Relaxed surfaces of CsCo24Ge26 (P-62m)

Miller indices refer to the conventional cell with roughly a = 4.9 Å, c = 36.1 Å. A slab's termination, or an adsorbate's site, needn't be the most stable one. Unless it was free, the lattice is the bulk crystal's, which may come from another functional.

A (10-10) slab (72 Co, 3 Cs and 78 Ge atoms), relaxed in r2SCAN with the first 51 atoms held:
153
Lattice="4.9409 0 0 0 36.0262 0 0 0 27.7906" pbc="T T F"
Ge 0 2.707 12.469
Ge 0 6.551 12.469
Ge 0 10.373 12.469
Ge 0 14.194 12.469
Ge 0 18.013 12.469
Ge 0 21.832 12.469
Ge 0 25.653 12.469
Ge 0 29.475 12.469
Ge 0 33.319 12.469
Co 1.315 4.644 13.044
Co 1.313 12.282 13.048
Co 1.313 16.102 13.048
Co 1.313 19.924 13.048
Co 1.313 23.744 13.048
Co 1.315 31.382 13.044
Co 1.31 8.465 13.052
Co 1.31 27.561 13.052
Co 3.785 4.644 13.32
Co 3.781 8.465 13.312
Co 3.783 12.282 13.316
Co 3.783 16.102 13.316
Co 3.783 19.924 13.316
Co 3.783 23.744 13.316
Co 3.781 27.561 13.312
Co 3.785 31.382 13.32
Ge 2.47 2.707 13.895
Ge 2.47 6.551 13.895
Ge 2.47 10.373 13.895
Ge 2.47 14.194 13.895
Ge 2.47 18.013 13.895
Ge 2.47 21.832 13.895
Ge 2.47 25.653 13.895
Ge 2.47 29.475 13.895
Ge 2.47 33.319 13.895
Cs 0 0 15.322
Ge 0 4.608 15.322
Co 2.311 4.644 15.322
Ge 0 8.467 15.322
Co 2.32 8.465 15.322
Ge 0 12.284 15.322
Co 2.316 12.282 15.322
Ge 0 16.101 15.322
Co 2.315 16.102 15.322
Ge 0 19.926 15.322
Co 2.315 19.924 15.322
Ge 0 23.742 15.322
Co 2.316 23.744 15.322
Ge 0 27.559 15.322
Co 2.32 27.561 15.322
Ge 0 31.418 15.322
Co 2.311 31.382 15.322
Ge 2.402 6.487 8.393
Ge 2.399 10.355 8.38
Ge 2.398 14.181 8.388
Ge 2.399 18.013 8.383
Ge 2.398 21.845 8.388
Ge 2.399 25.671 8.38
Ge 2.402 29.539 8.393
Ge 2.398 2.66 8.487
Ge 2.398 33.366 8.487
Co 3.603 4.586 9.031
Co 3.574 8.432 9.005
Co 1.234 12.268 9.042
Co 3.585 12.267 8.992
Co 1.239 16.1 9.045
Co 3.583 16.099 8.988
Co 1.239 19.926 9.045
Co 3.583 19.927 8.988
Co 1.234 23.758 9.042
Co 3.585 23.759 8.992
Co 3.574 27.594 9.005
Co 3.603 31.44 9.031
Co 1.229 4.59 9.093
Co 1.247 8.432 9.051
Co 1.247 27.595 9.051
Co 1.229 31.436 9.093
Ge 4.877 6.544 9.492
Ge 4.877 10.346 9.47
Ge 4.875 14.188 9.491
Ge 4.875 18.013 9.495
Ge 4.875 21.838 9.491
Ge 4.877 25.681 9.47
Ge 4.877 29.483 9.492
Ge 4.874 2.641 9.654
Ge 4.874 33.386 9.654
Co 4.827 8.481 11.041
Co 4.823 12.273 11.031
Co 4.817 16.099 11.035
Co 4.817 19.927 11.035
Co 4.823 23.754 11.031
Co 4.827 27.545 11.041
Cs 2.439 0 11.121
Ge 2.47 4.584 11.093
Co 4.821 4.692 11.056
Ge 2.461 8.454 11.082
Ge 2.459 12.274 11.071
Ge 2.458 16.1 11.071
Ge 2.458 19.927 11.071
Ge 2.459 23.752 11.071
Ge 2.461 27.572 11.082
Co 4.821 31.334 11.056
Ge 2.47 31.442 11.093
Ge 2.438 2.72 16.774
Ge 2.435 6.561 16.776
Ge 2.439 10.374 16.776
Ge 2.439 14.197 16.774
Ge 2.442 18.013 16.779
Ge 2.439 21.829 16.774
Ge 2.439 25.652 16.776
Ge 2.435 29.465 16.776
Ge 2.438 33.306 16.774
Co 3.732 4.671 17.334
Co 3.732 31.355 17.334
Co 3.725 8.476 17.368
Co 3.724 12.286 17.368
Co 3.732 16.099 17.361
Co 3.732 19.927 17.361
Co 3.724 23.74 17.368
Co 3.725 27.551 17.368
Co 1.23 4.664 17.499
Co 1.217 8.478 17.505
Co 1.222 12.284 17.508
Co 1.232 16.1 17.517
Co 1.232 19.927 17.517
Co 1.222 23.742 17.508
Co 1.217 27.548 17.505
Co 1.23 31.362 17.499
Ge 4.883 2.721 18.245
Ge 4.883 33.305 18.245
Ge 4.9 6.552 18.343
Ge 4.9 10.378 18.325
Ge 4.904 14.2 18.329
Ge 4.906 18.013 18.313
Ge 4.904 21.826 18.329
Ge 4.9 25.649 18.325
Ge 4.9 29.474 18.343
Cs 2.409 0 19.515
Ge 2.446 4.557 19.494
Ge 2.444 8.461 19.511
Ge 2.445 12.288 19.513
Ge 2.451 16.115 19.521
Ge 2.451 19.911 19.521
Ge 2.445 23.738 19.513
Ge 2.444 27.565 19.511
Ge 2.446 31.469 19.494
Co 4.825 4.606 19.562
Co 4.837 8.474 19.595
Co 4.839 12.288 19.595
Co 4.836 16.113 19.598
Co 4.836 19.913 19.598
Co 4.839 23.738 19.595
Co 4.837 27.552 19.595
Co 4.825 31.42 19.562

A (10-10) slab (72 Co, 3 Cs and 78 Ge atoms), relaxed in r2SCAN with the first 68 atoms held:
153
Lattice="4.9409 0 0 0 36.0262 0 0 0 29.2169" pbc="T T F"
Cs 2.47 0 12.469
Ge 2.47 4.608 12.469
Co 4.782 4.644 12.469
Ge 2.47 8.467 12.469
Co 4.791 8.465 12.469
Ge 2.47 12.284 12.469
Co 4.786 12.282 12.469
Ge 2.47 16.101 12.469
Co 4.786 16.102 12.469
Ge 2.47 19.926 12.469
Co 4.786 19.924 12.469
Ge 2.47 23.742 12.469
Co 4.786 23.744 12.469
Ge 2.47 27.559 12.469
Co 4.791 27.561 12.469
Ge 2.47 31.418 12.469
Co 4.782 31.382 12.469
Ge 0 2.707 13.895
Ge 0 6.551 13.895
Ge 0 10.373 13.895
Ge 0 14.194 13.895
Ge 0 18.013 13.895
Ge 0 21.832 13.895
Ge 0 25.653 13.895
Ge 0 29.475 13.895
Ge 0 33.319 13.895
Co 1.315 4.644 14.471
Co 1.31 8.465 14.478
Co 1.313 12.282 14.475
Co 1.313 16.102 14.474
Co 1.313 19.924 14.474
Co 1.313 23.744 14.475
Co 1.31 27.561 14.478
Co 1.315 31.382 14.471
Co 3.785 4.644 14.746
Co 3.781 8.465 14.739
Co 3.783 12.282 14.742
Co 3.783 16.102 14.743
Co 3.783 19.924 14.743
Co 3.783 23.744 14.742
Co 3.781 27.561 14.739
Co 3.785 31.382 14.746
Ge 2.47 2.707 15.322
Ge 2.47 6.551 15.322
Ge 2.47 10.373 15.322
Ge 2.47 14.194 15.322
Ge 2.47 18.013 15.322
Ge 2.47 21.832 15.322
Ge 2.47 25.653 15.322
Ge 2.47 29.475 15.322
Ge 2.47 33.319 15.322
Cs 0 0 16.748
Ge 0 4.608 16.748
Co 2.311 4.644 16.748
Ge 0 8.467 16.748
Co 2.32 8.465 16.748
Ge 0 12.284 16.748
Co 2.316 12.282 16.748
Ge 0 16.101 16.748
Co 2.315 16.102 16.748
Ge 0 19.926 16.748
Co 2.315 19.924 16.748
Ge 0 23.742 16.748
Co 2.316 23.744 16.748
Ge 0 27.559 16.748
Co 2.32 27.561 16.748
Ge 0 31.418 16.748
Co 2.311 31.382 16.748
Co 2.361 23.706 8.222
Co 2.36 27.626 8.228
Ge 4.904 23.719 8.299
Ge 4.905 27.616 8.302
Cs 4.851 36.02 8.379
Ge 2.412 25.665 9.424
Ge 2.407 21.829 9.508
Ge 2.408 29.52 9.494
Ge 2.383 2.68 9.717
Ge 2.39 33.263 9.665
Ge 2.396 6.501 9.805
Ge 2.393 10.357 9.806
Ge 2.394 14.199 9.809
Ge 2.399 18.036 9.801
Co 3.668 23.783 10.301
Co 3.665 27.546 10.304
Co 3.587 4.579 10.406
Co 3.582 8.435 10.401
Co 3.587 12.277 10.395
Co 3.592 16.119 10.39
Co 3.581 19.965 10.394
Co 1.235 23.778 10.426
Co 1.24 27.548 10.428
Co 3.586 31.373 10.403
Co 1.236 4.585 10.491
Co 1.234 8.434 10.471
Co 1.232 12.278 10.471
Co 1.234 16.119 10.47
Co 1.253 19.966 10.473
Co 1.256 31.361 10.492
Ge 4.871 6.52 10.912
Ge 4.873 10.356 10.907
Ge 4.873 14.197 10.916
Ge 4.877 18.045 10.904
Ge 4.883 33.3 10.925
Ge 4.868 2.659 10.996
Ge 4.883 21.847 10.956
Ge 4.894 25.665 11.032
Ge 4.883 29.473 10.955
Ge 2.436 2.728 18.211
Ge 2.434 6.573 18.193
Ge 2.438 10.375 18.202
Ge 2.436 14.195 18.199
Ge 2.432 17.995 18.192
Ge 2.42 33.332 18.19
Ge 2.419 21.816 18.263
Ge 2.412 25.653 18.338
Ge 2.408 29.471 18.259
Co 3.718 23.713 18.745
Co 3.719 27.579 18.746
Co 3.708 31.384 18.747
Co 3.728 4.689 18.76
Co 3.726 8.481 18.792
Co 3.722 12.287 18.795
Co 3.73 16.091 18.788
Co 3.717 19.887 18.787
Co 1.121 23.714 18.819
Co 1.115 27.573 18.821
Co 1.229 4.68 18.92
Co 1.216 8.484 18.932
Co 1.219 12.284 18.934
Co 1.223 16.092 18.942
Co 1.213 19.89 18.928
Co 1.208 31.398 18.896
Ge 4.873 25.647 19.417
Ge 4.881 2.733 19.657
Ge 4.879 21.841 19.691
Ge 4.873 29.454 19.706
Ge 4.853 33.317 19.683
Ge 4.899 6.564 19.77
Ge 4.898 10.379 19.752
Ge 4.9 14.194 19.762
Ge 4.895 18.005 19.761
Ge 2.451 4.58 20.907
Ge 2.444 8.464 20.937
Ge 2.443 12.282 20.938
Ge 2.446 16.107 20.943
Ge 2.445 19.94 20.926
Co 4.823 31.381 20.943
Ge 2.439 31.45 20.88
Co 4.833 4.612 20.977
Co 4.835 8.478 21.024
Co 4.835 12.283 21.025
Co 4.831 16.106 21.028
Co 4.836 19.96 20.994

A (10-11) slab (72 Co, 3 Cs and 78 Ge atoms), relaxed in r2SCAN:
153
Lattice="4.9409 0 0 2.4705 36.2794 0 0 0 28.9984" pbc="T T F"
Ge 2.449 6.279 8.326
Co 2.393 19.711 8.355
Ge 4.927 19.724 8.425
Ge 3.365 32.963 8.728
Co 2.385 23.535 8.764
Ge 4.958 2.542 8.87
Ge 2.432 10.076 8.863
Ge 4.919 23.524 8.853
Co 3.588 4.344 8.986
Co 1.325 4.363 9.037
Co 2.392 27.286 9.173
Co 1.278 8.091 9.305
Co 3.613 8.101 9.254
Ge 2.434 13.902 9.296
Ge 4.918 27.292 9.265
Ge 2.432 17.699 9.432
Ge 4.91 6.153 9.539
Co 2.36 31.163 9.609
Co 1.269 11.92 9.724
Co 3.62 11.924 9.674
Ge 4.978 31.2 9.692
Ge 2.438 21.51 9.805
Ge 4.911 9.956 9.947
Cs 5.065 36.088 9.961
Co 3.61 15.751 10.116
Co 1.282 15.748 10.171
Ge 2.441 25.269 10.247
Ge 4.911 13.787 10.357
Co 3.692 19.552 10.431
Co 6.196 19.541 10.545
Ge 2.443 29.056 10.622
Co 4.865 4.034 10.935
Ge 4.91 17.566 10.86
Co 3.694 23.3 10.865
Ge 2.485 3.975 11.006
Co 6.197 23.286 10.981
Ge 2.44 32.887 11.233
Ge 2.489 7.876 11.327
Co 4.855 7.894 11.283
Co 3.688 27.069 11.273
Ge 4.913 21.333 11.385
Co 6.191 27.052 11.374
Ge 2.49 11.693 11.745
Co 4.856 11.708 11.701
Co 3.704 30.838 11.666
Ge 4.913 25.106 11.793
Co 6.227 30.812 11.828
Ge 4.963 2.006 12.085
Co 4.851 15.47 12.14
Ge 2.49 15.504 12.189
Ge 4.92 28.877 12.182
Ge 4.969 5.826 12.483
Co 4.82 19.249 12.588
Ge 2.47 19.272 12.563
Ge 4.916 32.692 12.589
Ge 4.972 9.633 12.885
Co 1.3 3.853 12.971
Ge 2.468 23.06 13.012
Co 4.82 23.061 13.038
Co 3.787 3.852 13.172
Co 1.336 7.67 13.296
Ge 4.976 13.432 13.33
Ge 2.463 26.837 13.417
Co 4.819 26.832 13.445
Ge 2.5 1.866 13.58
Co 3.812 7.644 13.554
Co 1.337 11.46 13.71
Ge 4.974 17.209 13.772
Ge 2.482 30.623 13.835
Co 4.825 30.601 13.817
Ge 2.485 5.679 13.942
Co 3.814 11.432 13.965
Co 1.345 15.253 14.15
Ge 4.969 20.997 14.217
Ge 2.496 9.469 14.341
Co 3.82 15.217 14.416
Cs 2.485 35.269 14.5
Co 1.349 19.043 14.582
Ge 4.968 24.792 14.658
Ge 2.499 13.264 14.782
Co 3.816 19.008 14.848
Co 6.285 22.829 15.034
Ge 4.958 28.582 15.056
Ge 4.951 3.638 15.163
Co 2.354 3.661 15.181
Ge 2.503 17.052 15.227
Co 3.808 22.801 15.288
Co 6.284 26.617 15.444
Ge 4.974 32.395 15.418
Co 2.348 7.429 15.554
Ge 4.933 7.423 15.582
Ge 2.506 20.829 15.669
Co 3.808 26.591 15.702
Co 6.26 30.41 15.826
Co 2.35 11.2 15.961
Ge 4.938 11.201 15.987
Co 3.772 30.408 16.027
Ge 2.502 24.628 16.113
Ge 2.446 1.569 16.408
Co 2.348 15.011 16.41
Ge 4.94 14.989 16.435
Ge 2.499 28.435 16.515
Ge 2.449 5.384 16.817
Ge 4.961 18.757 16.809
Co 2.38 18.791 16.859
Ge 2.495 32.255 16.914
Co 3.757 3.448 17.17
Ge 2.443 9.155 17.206
Co 1.233 3.422 17.332
Co 2.386 22.553 17.297
Ge 4.96 22.568 17.254
Co 3.721 7.208 17.624
Ge 2.442 12.928 17.614
Co 1.218 7.191 17.726
Co 2.385 26.367 17.715
Ge 4.96 26.385 17.672
Ge 4.91 1.372 17.763
Co 3.726 10.974 18.017
Ge 4.957 30.287 17.992
Co 1.223 10.961 18.133
Ge 2.44 16.694 18.138
Co 2.396 30.227 18.064
Ge 4.913 5.204 18.376
Co 3.725 14.72 18.453
Co 1.222 14.709 18.568
Ge 2.441 20.474 18.641
Ge 4.911 8.991 18.751
Co 3.753 18.513 18.827
Co 6.08 18.51 18.882
Cs 5.07 34.453 19.042
Ge 2.442 24.305 19.051
Ge 4.909 12.751 19.193
Ge 2.507 3.058 19.306
Co 3.74 22.341 19.275
Co 6.091 22.337 19.324
Co 4.83 3.095 19.389
Ge 2.441 28.108 19.46
Ge 4.903 16.562 19.566
Ge 2.447 6.969 19.733
Ge 4.905 20.359 19.702
Co 3.75 26.17 19.694
Co 6.084 26.16 19.744
Co 4.863 6.974 19.825
Co 3.797 29.898 19.961
Co 6.06 29.916 20.012
Ge 2.449 10.737 20.145
Ge 4.903 24.184 20.135
Ge 2.488 31.718 20.132
Co 4.855 10.726 20.235
Ge 0.893 1.294 20.269
Ge 2.457 14.537 20.573
Co 4.864 14.55 20.643
Ge 4.92 27.982 20.673
